Relaxed point defects in GeSnTe2 (R3m)

Each is one defect in a periodic cell, named by the atoms that it adds and removes. Nearby atoms may have rearranged, and its site needn't be the most stable one. Unless it was free, the lattice is the bulk crystal's, which may come from another functional.

One Te vacancy (Ge12Sn12Te23, charge +2), relaxed in r2SCAN+rVV10:
47
Lattice="-8.6273 2.4905 -7.3326 -2.1568 -8.7167 -7.3326 -10.7841 1.2452 7.3326" pbc="T T T"
Sn -10.834 -3.748 -11.161
Te -6.466 -6.212 -9.355
Te -12.834 -2.453 -9.353
Te -8.607 -2.494 -9.352
Ge -6.58 -1.288 -7.458
Ge -17.339 -4.998 -7.433
Ge -12.998 -5.004 -7.381
Ge -4.409 -5.038 -7.447
Ge -10.835 -1.307 -7.364
Ge -8.591 -4.951 -7.248
Te -4.286 -7.412 -5.971
Te -19.342 -3.696 -5.964
Te -8.559 -0.004 -5.974
Te -8.554 -7.432 -5.863
Te -15.021 -3.754 -5.944
Te -10.707 -3.684 -5.859
Te -6.442 -3.722 -5.941
Te -12.826 0.065 -5.839
Sn -10.855 1.217 -3.781
Sn -6.511 1.23 -3.821
Sn -6.487 -6.262 -3.7
Sn -15.139 -6.24 -3.684
Sn -10.83 -6.242 -3.702
Sn -17.303 -2.516 -3.705
Sn -12.984 -2.498 -3.693
Sn -8.677 -2.464 -3.71
Sn -15.137 1.225 -3.697
Sn -4.314 -2.478 -3.637
Te -12.882 -4.945 -1.988
Te -8.545 -4.93 -2.007
Te -15.043 -1.211 -1.99
Te -10.757 -1.176 -1.985
Te -6.389 -1.18 -2.007
Te -2.077 -1.204 -1.977
Te -17.194 2.524 -1.994
Te -12.867 2.473 -1.972
Ge -10.867 -3.785 -0.094
Ge -6.596 -3.796 -0.058
Ge -13.01 -0.003 0.022
Ge -8.688 -0.042 -0.035
Ge -4.416 0.001 -0.029
Ge -0.069 -0.024 -0.047
Te -8.594 -2.43 1.391
Te -10.763 1.262 1.425
Te -12.882 -2.593 1.472
Te -15.159 1.363 1.474
Sn -10.825 -1.26 3.652

One Te vacancy (Ge12Sn12Te23, charge -2), relaxed in r2SCAN+rVV10:
47
Lattice="-8.6273 2.4905 -7.3326 -2.1568 -8.7167 -7.3326 -10.7841 1.2452 7.3326" pbc="T T T"
Te -6.406 -6.098 -9.4
Te -12.796 -2.477 -9.384
Te -8.606 -2.434 -9.369
Sn -10.743 -6.437 -9.068
Ge -12.865 -5.068 -7.471
Ge -8.845 -5.055 -7.488
Ge -6.663 -1.299 -7.531
Ge -4.43 -4.968 -7.405
Ge -10.896 -1.245 -7.446
Ge -17.351 -4.884 -7.345
Te -6.42 -3.656 -5.966
Te -15.01 -3.598 -6.001
Te -10.733 -3.649 -5.953
Te -12.851 0.109 -5.97
Te -8.615 0.108 -5.99
Te -8.577 -7.384 -5.944
Te -4.262 -7.37 -5.946
Te -19.438 -3.593 -5.905
Sn -15.183 -6.186 -3.784
Sn -4.362 -2.535 -3.788
Sn -17.343 -2.416 -3.775
Sn -13.012 -2.445 -3.789
Sn -10.801 -6.165 -3.733
Sn -6.455 -6.164 -3.74
Sn -8.641 -2.407 -3.725
Sn -15.125 1.309 -3.734
Sn -10.715 1.386 -3.659
Sn -6.635 1.376 -3.731
Te -12.878 -4.864 -2.051
Te -2.073 -1.157 -2.074
Te -6.377 -1.119 -2.109
Te -8.527 -4.854 -2.048
Te -15.043 -1.132 -2.04
Te -10.731 -1.132 -2.027
Te -17.176 2.597 -2.028
Te -12.874 2.627 -2.019
Ge -6.306 -3.763 -0.254
Ge -10.905 -3.717 -0.073
Ge -0.154 0.02 -0.11
Ge -13.051 -0.006 -0.033
Ge -8.868 0.015 0.001
Ge -4.335 0.066 -0.034
Te -8.516 -2.422 1.319
Te -12.898 -2.44 1.399
Te -15.037 1.38 1.393
Te -10.765 1.307 1.471
Sn -10.795 -1.275 3.574

One Te vacancy (Ge12Sn12Te23, charge +1, atomic moments summing to 0.5 μB), relaxed in r2SCAN+rVV10:
47
Lattice="-8.6273 2.4905 -7.3326 -2.1568 -8.7167 -7.3326 -10.7841 1.2452 7.3326" pbc="T T T"
Sn -10.715 -4.109 -11.046
Te -6.489 -6.214 -9.374
Te -12.786 -2.513 -9.36
Te -8.603 -2.503 -9.363
Ge -17.317 -5.086 -7.409
Ge -13.009 -4.965 -7.367
Ge -4.392 -5.026 -7.427
Ge -10.852 -1.318 -7.375
Ge -6.551 -1.277 -7.433
Ge -8.557 -4.942 -7.276
Te -4.256 -7.424 -5.952
Te -19.338 -3.694 -5.988
Te -8.553 0.024 -5.959
Te -8.539 -7.428 -5.867
Te -15.032 -3.724 -5.946
Te -10.692 -3.679 -5.87
Te -6.425 -3.713 -5.942
Te -12.854 0.048 -5.87
Sn -10.852 1.212 -3.799
Sn -15.167 -6.254 -3.729
Sn -6.472 -6.253 -3.687
Sn -10.832 -6.244 -3.706
Sn -17.273 -2.506 -3.676
Sn -12.972 -2.496 -3.704
Sn -8.662 -2.462 -3.69
Sn -15.125 1.229 -3.704
Sn -6.806 1.538 -3.73
Sn -4.348 -2.484 -3.612
Te -12.895 -4.943 -2.003
Te -8.547 -4.934 -2.009
Te -15.029 -1.207 -1.995
Te -10.724 -1.183 -1.995
Te -2.082 -1.203 -1.996
Te -6.431 -1.09 -2.008
Te -17.194 2.511 -2.006
Te -12.848 2.51 -1.994
Ge -6.566 -3.767 -0.116
Ge -10.932 -3.727 -0.081
Ge -0.082 -0.032 -0.061
Ge -8.648 -0.079 -0.024
Ge -13.007 -0.013 0.048
Ge -4.427 -0.012 -0.038
Te -8.58 -2.448 1.392
Te -10.736 1.277 1.411
Te -12.929 -2.526 1.463
Te -15.116 1.287 1.47
Sn -10.847 -1.275 3.616

One Te vacancy (Ge12Sn12Te23, charge -3, atomic moments summing to 0.5 μB), relaxed in r2SCAN+rVV10:
47
Lattice="-8.6273 2.4905 -7.3326 -2.1568 -8.7167 -7.3326 -10.7841 1.2452 7.3326" pbc="T T T"
Te -6.398 -6.118 -9.376
Te -8.59 -2.444 -9.364
Te -12.837 -2.465 -9.332
Sn -10.764 -6.214 -9.198
Ge -12.84 -5.009 -7.552
Ge -8.838 -5.021 -7.536
Ge -6.665 -1.309 -7.536
Ge -4.455 -4.987 -7.417
Ge -10.892 -1.242 -7.445
Ge -17.359 -4.902 -7.331
Te -10.726 -3.654 -5.952
Te -6.425 -3.669 -5.952
Te -15.039 -3.627 -5.952
Te -8.602 0.083 -5.961
Te -8.557 -7.371 -5.946
Te -4.258 -7.384 -5.928
Te -19.438 -3.626 -5.904
Te -12.854 0.099 -5.944
Sn -15.169 -6.188 -3.792
Sn -10.819 -6.195 -3.752
Sn -13.014 -2.453 -3.785
Sn -4.386 -2.512 -3.777
Sn -17.302 -2.406 -3.839
Sn -15.155 1.283 -3.775
Sn -6.467 -6.174 -3.714
Sn -8.66 -2.434 -3.704
Sn -10.707 1.395 -3.657
Sn -6.637 1.396 -3.703
Te -2.088 -1.174 -2.054
Te -6.422 -1.137 -2.051
Te -12.872 -4.885 -2.039
Te -8.548 -4.899 -2.007
Te -10.73 -1.153 -2.023
Te -15.042 -1.146 -2.033
Te -17.18 2.574 -2.024
Te -12.878 2.602 -2.016
Ge -6.351 -3.747 -0.212
Ge -8.734 0.148 -0.18
Ge -0.158 -0.005 -0.111
Ge -10.864 -3.696 -0.037
Ge -13.028 -0.009 -0.016
Ge -4.318 0.067 -0.039
Te -12.908 -2.446 1.415
Te -8.563 -2.426 1.394
Te -15.035 1.327 1.417
Te -10.719 1.313 1.414
Sn -10.793 -1.277 3.539

One Ge vacancy (Ge11Sn12Te24, charge -2), loosely relaxed in r2SCAN+rVV10:
47
Lattice="-8.6273 2.4905 -7.3326 -2.1568 -8.7167 -7.3326 -10.7841 1.2452 7.3326" pbc="T T T"
Sn -10.863 -3.771 -11.069
Te -6.405 -6.201 -9.351
Te -8.567 -2.461 -9.35
Te -10.719 -6.199 -9.337
Te -12.865 -2.465 -9.324
Ge -17.324 -4.96 -7.385
Ge -13.031 -5.03 -7.391
Ge -4.392 -5.08 -7.344
Ge -8.699 -5.019 -7.346
Ge -10.803 -1.275 -7.332
Ge -6.601 -1.258 -7.335
Te -8.59 -7.455 -5.893
Te -4.273 -7.476 -5.876
Te -19.331 -3.7 -5.906
Te -15.026 -3.702 -5.912
Te -10.747 -3.731 -5.907
Te -6.447 -3.727 -5.905
Te -12.864 0.043 -5.946
Te -8.598 0.021 -5.877
Sn -6.43 -6.25 -3.83
Sn -17.336 -2.537 -3.795
Sn -8.623 -2.448 -3.825
Sn -15.147 -6.268 -3.704
Sn -12.955 -2.523 -3.67
Sn -4.284 -2.475 -3.661
Sn -10.811 1.238 -3.747
Sn -6.539 1.193 -3.738
Sn -15.134 1.254 -3.673
Sn -10.818 -6.243 -3.632
Te -8.568 -4.963 -1.969
Te -12.906 -4.946 -1.967
Te -15.023 -1.214 -1.983
Te -10.686 -1.213 -2.01
Te -6.408 -1.21 -1.999
Te -2.081 -1.204 -1.992
Te -17.207 2.505 -1.969
Te -12.868 2.547 -2.01
Ge -6.585 -3.8 -0.063
Ge -13.05 -0.063 -0.074
Ge -8.724 -0.057 -0.063
Ge -10.802 -3.804 -0.049
Ge -4.342 0.007 0.01
Te -12.881 -2.478 1.414
Te -8.56 -2.461 1.42
Te -15.048 1.278 1.412
Te -10.719 1.273 1.406
Sn -10.849 -1.263 3.627

One Sn vacancy (Ge12Sn11Te24, charge -2), relaxed in r2SCAN+rVV10:
47
Lattice="-8.6273 2.4905 -7.3326 -2.1568 -8.7167 -7.3326 -10.7841 1.2452 7.3326" pbc="T T T"
Sn -10.836 -3.757 -11.053
Te -10.713 -6.197 -9.34
Te -6.4 -6.211 -9.31
Te -12.882 -2.455 -9.334
Te -8.569 -2.454 -9.322
Ge -13.054 -5.052 -7.384
Ge -17.356 -5.042 -7.386
Ge -8.684 -5.014 -7.318
Ge -10.855 -1.334 -7.313
Te -8.641 -7.44 -5.88
Te -4.264 -7.432 -5.92
Te -10.76 -3.764 -5.886
Te -19.353 -3.711 -5.911
Te -15.056 -3.731 -5.94
Te -6.419 -3.724 -5.912
Te -12.881 0.019 -5.893
Te -8.548 0.02 -5.924
Sn -6.548 -6.199 -3.757
Sn -8.639 -2.571 -3.755
Sn -10.839 1.21 -3.756
Sn -15.06 -6.219 -3.654
Sn -12.965 -2.577 -3.685
Sn -17.284 -2.509 -3.673
Sn -4.388 -2.533 -3.741
Sn -6.521 1.207 -3.728
Sn -15.185 1.266 -3.679
Te -12.836 -5.001 -1.961
Te -8.601 -4.979 -2.006
Te -15.046 -1.223 -1.987
Te -10.712 -1.229 -2.012
Te -6.405 -1.227 -2.002
Te -2.077 -1.205 -1.994
Te -12.878 2.529 -2.012
Te -17.203 2.571 -1.96
Ge -6.666 -3.85 -0.182
Ge -15.022 -3.805 -0.185
Ge -17.265 0.102 -0.185
Ge -10.889 -3.79 -0.056
Ge -8.753 -0.058 -0.051
Ge -12.911 0.02 0.009
Ge -4.425 -0.004 0.024
Te -8.595 -2.476 1.395
Te -12.853 -2.447 1.429
Te -15.012 1.285 1.428
Te -10.711 1.287 1.442
Sn -10.767 -1.218 3.669
Ge -10.841 1.225 7.26

One interstitial Te atom (Ge12Sn12Te25, charge -2), relaxed in r2SCAN+rVV10:
49
Lattice="-8.6273 2.4905 -7.3326 -2.1568 -8.7167 -7.3326 -10.7841 1.2452 7.3326" pbc="T T T"
Sn -10.625 -3.896 -11.196
Te -11.017 -6.362 -9.406
Te -6.42 -6.157 -9.382
Te -12.741 -2.963 -9.446
Te -8.552 -2.495 -9.369
Ge -8.982 -5.195 -7.564
Ge -17.11 -4.724 -7.602
Ge -13.025 -5.151 -7.463
Ge -10.775 -1.396 -7.423
Ge -4.572 -4.774 -7.033
Ge -6.445 -1.613 -7.039
Te -19.176 -3.616 -6.142
Te -14.969 -3.558 -6.096
Te -12.885 0.034 -6.064
Te -8.681 -7.547 -6.018
Te -4.269 -7.457 -5.986
Te -7.086 -4.118 -6.036
Te -10.866 -3.767 -6.021
Te -8.582 0.017 -5.995
Te -4.433 -2.532 -5.252
Sn -6.525 1.462 -3.86
Sn -6.441 -6.4 -3.779
Sn -15.083 -6.081 -3.817
Sn -8.754 -2.37 -3.787
Sn -10.879 1.178 -3.848
Sn -10.822 -6.255 -3.725
Sn -17.232 -2.472 -3.736
Sn -13.018 -2.478 -3.688
Sn -15.112 1.164 -3.703
Sn -4.388 -2.544 -2.279
Te -8.422 -4.856 -2.238
Te -1.786 -1.034 -2.125
Te -6.769 -0.851 -2.109
Te -12.934 2.385 -2.051
Te -12.795 -4.897 -2.008
Te -15.074 -1.24 -1.954
Te -10.848 -1.213 -2.045
Te -17.1 2.548 -2.024
Ge -10.512 -3.739 -0.257
Ge -6.447 -3.695 -0.192
Ge -12.92 -7.453 -0.11
Ge -8.82 0.009 -0.127
Ge -4.437 0.074 -0.094
Ge -13.241 -0.149 0.447
Te -8.435 -2.462 1.246
Te -12.36 -2.787 1.383
Te -15.044 1.92 1.382
Te -10.811 1.212 1.485
Sn -10.663 -1.309 3.529

One interstitial Te atom (Ge12Sn12Te25, charge -1, atomic moments summing to 0.7 μB), loosely relaxed in r2SCAN+rVV10:
49
Lattice="-8.6273 2.4905 -7.3326 -2.1568 -8.7167 -7.3326 -10.7841 1.2452 7.3326" pbc="T T T"
Sn -10.643 -3.87 -11.197
Te -10.988 -6.347 -9.436
Te -6.413 -6.168 -9.37
Te -12.732 -2.911 -9.432
Te -8.563 -2.487 -9.36
Ge -17.133 -4.728 -7.585
Ge -9 -5.193 -7.542
Ge -13.04 -5.111 -7.44
Ge -10.771 -1.395 -7.409
Ge -4.534 -4.776 -7.048
Ge -6.421 -1.577 -7.048
Te -7.075 -4.111 -6.064
Te -19.213 -3.633 -6.111
Te -14.997 -3.56 -6.078
Te -12.886 0.035 -6.074
Te -8.682 -7.542 -5.995
Te -4.261 -7.46 -5.984
Te -10.869 -3.76 -5.991
Te -8.583 0.027 -5.989
Te -4.408 -2.526 -5.266
Sn -6.516 1.432 -3.86
Sn -6.45 -6.369 -3.803
Sn -15.094 -6.087 -3.817
Sn -8.726 -2.401 -3.816
Sn -10.878 1.18 -3.832
Sn -10.824 -6.255 -3.724
Sn -17.248 -2.48 -3.698
Sn -13.006 -2.482 -3.685
Sn -15.114 1.181 -3.697
Sn -4.372 -2.54 -2.321
Te -8.436 -4.867 -2.24
Te -10.818 -1.242 -2.064
Te -1.826 -1.055 -2.112
Te -6.713 -0.871 -2.101
Te -12.945 2.421 -2.061
Te -12.809 -4.899 -2.014
Te -15.085 -1.242 -1.963
Te -17.109 2.546 -2.022
Ge -10.523 -3.753 -0.251
Ge -6.443 -3.696 -0.182
Ge -8.782 -0.026 -0.113
Ge -4.43 0.086 -0.08
Ge -13.245 -0.151 0.395
Te -8.447 -2.492 1.259
Te -12.368 -2.789 1.372
Te -10.808 1.209 1.421
Te -15.054 1.905 1.377
Sn -10.674 -1.313 3.531
Ge -10.773 1.254 7.233

One interstitial Ge atom (Ge13Sn12Te24, charge +2), relaxed in r2SCAN+rVV10:
49
Lattice="-8.6273 2.4905 -7.3326 -2.1568 -8.7167 -7.3326 -10.7841 1.2452 7.3326" pbc="T T T"
Sn -10.854 -3.759 -11.015
Te -10.726 -6.209 -9.272
Te -6.458 -6.211 -9.345
Te -8.596 -2.505 -9.338
Te -12.907 -2.438 -9.314
Ge -4.434 -5.061 -7.382
Ge -17.312 -4.942 -7.358
Ge -12.953 -4.942 -7.381
Ge -6.6 -1.282 -7.381
Ge -8.737 -5.046 -7.33
Ge -15.155 -1.273 -7.278
Ge -10.867 -1.25 -7.347
Te -8.552 -7.466 -5.903
Te -4.314 -7.446 -5.892
Te -19.375 -3.725 -5.875
Te -15.036 -3.739 -5.871
Te -10.734 -3.682 -5.898
Te -6.436 -3.714 -5.855
Te -12.88 0.027 -5.868
Te -8.601 -0.017 -5.894
Sn -17.397 -2.571 -3.794
Sn -6.5 -6.215 -3.715
Sn -12.968 -2.549 -3.728
Sn -8.645 -2.509 -3.701
Sn -4.369 -2.527 -3.653
Sn -10.792 1.246 -3.707
Sn -6.525 1.195 -3.696
Sn -15.166 1.256 -3.728
Sn -10.714 -6.177 -3.65
Sn -15.107 -6.227 -3.547
Te -12.857 -4.979 -1.971
Te -8.469 -4.895 -1.959
Te -15.103 -1.256 -2.038
Te -6.395 -1.248 -1.982
Te -12.875 2.473 -1.951
Te -17.21 2.555 -1.981
Te -10.775 -1.184 -1.94
Te -2.091 -1.214 -1.805
Ge -13.071 -0.059 -0.596
Ge -8.602 -0.026 -0.057
Ge -10.781 -3.803 -0.027
Ge -4.352 -0.063 -0.015
Ge -0.145 -0.077 0.004
Te -12.917 -2.744 1.347
Te -15.294 1.382 1.346
Te -10.409 1.454 1.425
Te -8.595 -2.443 1.466
Ge -12.781 0.074 1.987
Sn -10.783 -1.272 3.783

One interstitial Ge atom (Ge13Sn12Te24, charge +1, atomic moments summing to 0.6 μB), relaxed in r2SCAN+rVV10:
49
Lattice="-8.6273 2.4905 -7.3326 -2.1568 -8.7167 -7.3326 -10.7841 1.2452 7.3326" pbc="T T T"
Sn -10.836 -3.774 -10.988
Te -6.442 -6.217 -9.334
Te -8.601 -2.483 -9.335
Te -12.898 -2.443 -9.295
Te -10.75 -6.215 -9.222
Ge -4.395 -5.069 -7.383
Ge -17.323 -4.952 -7.36
Ge -12.927 -4.952 -7.37
Ge -6.602 -1.259 -7.381
Ge -8.724 -5.038 -7.328
Ge -15.159 -1.281 -7.28
Ge -10.867 -1.261 -7.336
Te -4.315 -7.461 -5.884
Te -8.544 -7.448 -5.88
Te -19.367 -3.717 -5.865
Te -15.046 -3.741 -5.87
Te -10.719 -3.685 -5.876
Te -6.41 -3.701 -5.88
Te -12.872 0.032 -5.857
Te -8.617 -0.011 -5.883
Sn -17.369 -2.553 -3.771
Sn -10.751 -6.194 -3.665
Sn -6.493 -6.17 -3.723
Sn -12.987 -2.552 -3.727
Sn -8.579 -2.525 -3.728
Sn -4.327 -2.508 -3.651
Sn -15.177 1.246 -3.717
Sn -10.786 1.242 -3.697
Sn -6.532 1.216 -3.658
Sn -15.128 -6.272 -3.59
Te -12.896 -4.981 -1.977
Te -15.075 -1.234 -2
Te -10.714 -1.227 -1.979
Te -6.393 -1.244 -1.967
Te -17.229 2.533 -1.989
Te -12.88 2.527 -1.974
Te -8.493 -4.903 -1.949
Te -2.1 -1.217 -1.795
Ge -12.912 0.001 -0.707
Ge -8.581 -0.009 -0.057
Ge -10.774 -3.804 -0.024
Ge -4.357 -0.055 -0.004
Ge -0.135 -0.072 -0.003
Te -12.912 -2.799 1.405
Te -15.381 1.416 1.418
Te -10.429 1.427 1.427
Te -8.598 -2.45 1.466
Ge -12.972 0.01 1.835
Sn -10.844 -1.259 3.73

One interstitial Sn atom (Ge12Sn13Te24, charge +4), relaxed in r2SCAN+rVV10:
49
Lattice="-8.6273 2.4905 -7.3326 -2.1568 -8.7167 -7.3326 -10.7841 1.2452 7.3326" pbc="T T T"
Sn -10.654 -3.754 -11.096
Te -12.884 -2.826 -9.465
Te -6.37 -6.202 -9.284
Te -10.64 -6.146 -9.282
Te -8.576 -2.418 -9.279
Ge -8.793 -5.063 -7.392
Ge -17.347 -5.018 -7.427
Ge -13.063 -5.015 -7.417
Ge -10.609 -1.322 -7.179
Te -6.445 -3.733 -5.963
Te -8.661 -7.468 -5.919
Te -4.239 -7.393 -5.896
Te -10.784 -3.766 -5.898
Te -19.357 -3.701 -5.943
Te -15.091 -3.733 -5.925
Te -8.507 0.034 -5.89
Te -12.691 0.142 -5.576
Sn -4.437 -2.543 -4.191
Sn -6.574 -6.323 -3.755
Sn -10.899 -6.285 -3.7
Sn -15.107 -6.205 -3.717
Sn -17.283 -2.489 -3.691
Sn -13.001 -2.5 -3.692
Sn -8.739 -2.504 -3.736
Sn -15.145 1.209 -3.689
Sn -6.424 1.379 -3.747
Sn -10.742 1.277 -3.605
Te -6.686 -1.014 -2.095
Te -8.583 -4.954 -1.962
Te -12.877 -4.919 -1.957
Te -15.065 -1.227 -1.985
Te -10.77 -1.228 -1.978
Te -1.959 -1.116 -2.022
Te -17.173 2.514 -1.958
Te -12.914 2.486 -1.971
Sn -4.486 -2.639 -1.123
Ge -10.876 -3.768 -0.091
Ge -15.122 -3.747 -0.063
Ge -8.722 -0.077 -0.092
Ge -17.283 -0.01 -0.063
Ge -12.961 0.011 -0.054
Ge -0.062 -0.023 -0.063
Ge -6.818 -3.937 -0.022
Ge -4.309 0.184 0.117
Te -8.61 -2.487 1.407
Te -10.764 1.251 1.397
Te -12.876 -2.447 1.457
Te -15.034 1.29 1.451
Sn -10.794 -1.253 3.621

One interstitial Sn atom (Ge12Sn13Te24, charge +2), relaxed in r2SCAN+rVV10:
49
Lattice="-8.6273 2.4905 -7.3326 -2.1568 -8.7167 -7.3326 -10.7841 1.2452 7.3326" pbc="T T T"
Sn -10.763 -3.751 -10.849
Te -10.776 -6.243 -9.354
Te -6.478 -6.22 -9.422
Te -8.575 -2.392 -9.323
Te -12.874 -2.432 -9.116
Ge -13.027 -4.953 -7.363
Ge -8.769 -4.982 -7.397
Ge -6.534 -1.187 -7.363
Ge -17.324 -4.992 -7.279
Ge -10.934 -1.306 -7.337
Te -4.313 -7.804 -6.002
Te -6.779 -3.541 -5.983
Te -8.589 -7.424 -5.865
Te -19.397 -3.659 -5.873
Te -15.039 -3.683 -5.882
Te -10.777 -3.738 -5.902
Te -12.954 0.037 -5.899
Te -8.6 0.032 -5.886
Sn -4.152 -4.864 -5.385
Sn -15.125 -6.278 -3.778
Sn -17.33 -2.449 -3.763
Sn -6.634 1.179 -3.848
Sn -10.763 -6.245 -3.749
Sn -12.943 -2.462 -3.725
Sn -8.712 -2.51 -3.705
Sn -10.858 1.228 -3.699
Sn -15.12 1.297 -3.745
Sn -6.547 -6.247 -3.637
Sn -4.33 -2.438 -3.503
Te -8.556 -4.954 -1.995
Te -12.929 -4.916 -1.977
Te -15.047 -1.235 -1.975
Te -6.5 -1.201 -2.021
Te -2.066 -1.214 -1.983
Te -12.901 2.566 -1.997
Te -10.752 -1.202 -1.926
Te -17.073 2.612 -1.95
Ge -15.191 -3.789 -0.779
Ge -10.733 -3.725 -0.081
Ge -4.421 -0.08 -0.063
Ge -12.927 0.082 -0.07
Ge -6.503 -3.777 -0.031
Ge -8.743 -0.046 0.003
Ge -19.406 3.692 -0.041
Te -8.538 -2.472 1.421
Te -12.45 -2.19 1.413
Te -10.736 1.344 1.424
Te -15.042 1.255 1.455
Sn -10.677 -1.152 3.696

One interstitial Sn atom (Ge12Sn13Te24, charge +1, atomic moments summing to 0.6 μB), relaxed in r2SCAN+rVV10:
49
Lattice="-8.6273 2.4905 -7.3326 -2.1568 -8.7167 -7.3326 -10.7841 1.2452 7.3326" pbc="T T T"
Sn -10.823 -3.741 -10.903
Te -10.776 -6.222 -9.352
Te -6.475 -6.206 -9.386
Te -8.597 -2.416 -9.34
Te -12.88 -2.438 -9.106
Ge -8.773 -4.972 -7.404
Ge -6.545 -1.187 -7.375
Ge -17.317 -4.995 -7.281
Ge -13.017 -4.967 -7.341
Ge -10.934 -1.304 -7.344
Te -4.302 -7.87 -5.944
Te -8.558 -7.408 -5.9
Te -19.394 -3.672 -5.873
Te -15.027 -3.679 -5.867
Te -10.788 -3.73 -5.894
Te -6.851 -3.502 -5.938
Te -12.954 0.028 -5.895
Te -8.589 0.038 -5.886
Sn -4.303 -4.938 -5.545
Sn -15.147 -6.279 -3.762
Sn -10.713 -6.245 -3.751
Sn -17.347 -2.458 -3.757
Sn -6.61 1.187 -3.824
Sn -12.929 -2.459 -3.716
Sn -8.713 -2.489 -3.665
Sn -10.843 1.21 -3.66
Sn -15.113 1.351 -3.748
Sn -6.503 -6.233 -3.619
Sn -4.347 -2.492 -3.553
Te -12.864 -4.951 -2.014
Te -8.552 -4.948 -1.978
Te -15.045 -1.166 -2.012
Te -6.474 -1.215 -2.015
Te -2.104 -1.224 -1.992
Te -12.89 2.564 -1.968
Te -10.764 -1.214 -1.872
Te -17.094 2.606 -1.944
Ge -15.092 -3.713 -0.911
Ge -10.726 -3.717 -0.073
Ge -4.399 -0.077 -0.073
Ge -12.91 0.071 -0.051
Ge -6.503 -3.763 -0.013
Ge -8.725 -0.032 0.002
Ge -19.401 3.683 -0.038
Te -8.533 -2.448 1.443
Te -12.481 -2.219 1.431
Te -15.051 1.257 1.458
Te -10.72 1.333 1.451
Sn -10.711 -1.163 3.685

Te in place of one Sn atom (Ge12Sn11Te25, charge +2), relaxed in r2SCAN+rVV10:
48
Lattice="-8.6273 2.4905 -7.3326 -2.1568 -8.7167 -7.3326 -10.7841 1.2452 7.3326" pbc="T T T"
Sn -10.808 -3.747 -11.033
Te -10.705 -6.186 -9.334
Te -6.396 -6.194 -9.341
Te -12.86 -2.463 -9.326
Te -8.555 -2.448 -9.341
Ge -4.368 -5.094 -7.352
Ge -17.297 -4.996 -7.36
Ge -13.009 -5.023 -7.371
Ge -8.714 -5.028 -7.376
Ge -10.86 -1.343 -7.359
Ge -6.593 -1.24 -7.345
Te -6.38 -3.695 -5.987
Te -4.258 -7.48 -5.922
Te -8.593 -7.416 -5.879
Te -19.352 -3.706 -5.94
Te -15.044 -3.719 -5.934
Te -10.715 -3.737 -5.878
Te -12.86 0.045 -5.934
Te -8.6 0.034 -5.919
Sn -12.962 -2.445 -3.778
Sn -15.072 1.206 -3.778
Sn -15.18 -6.265 -3.741
Sn -6.496 -6.237 -3.696
Sn -17.304 -2.519 -3.717
Sn -8.647 -2.508 -3.705
Sn -4.344 -2.503 -3.685
Sn -10.805 1.235 -3.674
Sn -6.493 1.238 -3.702
Te -10.946 -6.319 -3.467
Te -15.002 -1.196 -2.079
Te -12.956 -4.877 -1.99
Te -10.699 -1.221 -2.017
Te -6.404 -1.196 -1.997
Te -2.08 -1.206 -2.014
Te -17.168 2.421 -1.994
Te -12.873 2.536 -2.013
Te -8.486 -4.907 -1.948
Ge -10.822 -3.753 -0.025
Ge -6.555 -3.779 -0.01
Ge -13.06 -0.068 -0.036
Ge -0.102 -0.06 -0.038
Ge -8.699 -0.03 -0.032
Ge -4.444 -0.007 -0.028
Te -12.887 -2.472 1.408
Te -8.579 -2.457 1.405
Te -10.81 1.224 1.372
Te -15.044 1.273 1.408
Sn -10.863 -1.29 3.589

Te in place of one Sn atom (Ge12Sn11Te25, charge +1, atomic moments summing to 0.6 μB), relaxed in r2SCAN+rVV10:
48
Lattice="-8.6273 2.4905 -7.3326 -2.1568 -8.7167 -7.3326 -10.7841 1.2452 7.3326" pbc="T T T"
Sn -10.808 -3.748 -11.034
Te -10.709 -6.189 -9.326
Te -6.395 -6.203 -9.343
Te -12.838 -2.448 -9.314
Te -8.565 -2.441 -9.347
Ge -4.375 -5.091 -7.358
Ge -17.299 -5.005 -7.354
Ge -13.018 -5.038 -7.395
Ge -8.733 -5.041 -7.373
Ge -10.844 -1.345 -7.339
Ge -6.581 -1.244 -7.35
Te -6.381 -3.694 -5.997
Te -4.248 -7.463 -5.91
Te -8.612 -7.413 -5.871
Te -10.72 -3.755 -5.87
Te -19.34 -3.699 -5.935
Te -15.035 -3.716 -5.941
Te -8.575 0.037 -5.907
Te -12.822 0.065 -5.902
Sn -12.981 -2.447 -3.795
Sn -15.082 1.195 -3.792
Sn -15.158 -6.253 -3.739
Sn -6.506 -6.201 -3.676
Sn -17.306 -2.515 -3.715
Sn -8.626 -2.538 -3.682
Sn -4.329 -2.496 -3.672
Sn -10.818 1.226 -3.696
Sn -6.5 1.233 -3.702
Te -11.043 -6.371 -3.442
Te -15.029 -1.209 -2.096
Te -12.969 -4.842 -1.969
Te -10.694 -1.235 -2.029
Te -6.384 -1.191 -1.984
Te -2.059 -1.195 -2.007
Te -17.134 2.4 -1.968
Te -12.881 2.546 -2.029
Te -8.433 -4.881 -1.88
Ge -6.556 -3.785 -0.077
Ge -13.056 -0.06 -0.053
Ge -8.722 -0.034 -0.065
Ge -10.833 -3.753 -0.02
Ge -0.098 -0.055 -0.026
Ge -4.442 0.013 -0.007
Te -10.864 1.196 1.274
Te -12.887 -2.473 1.412
Te -8.577 -2.46 1.387
Te -15.049 1.275 1.413
Sn -10.84 -1.277 3.587
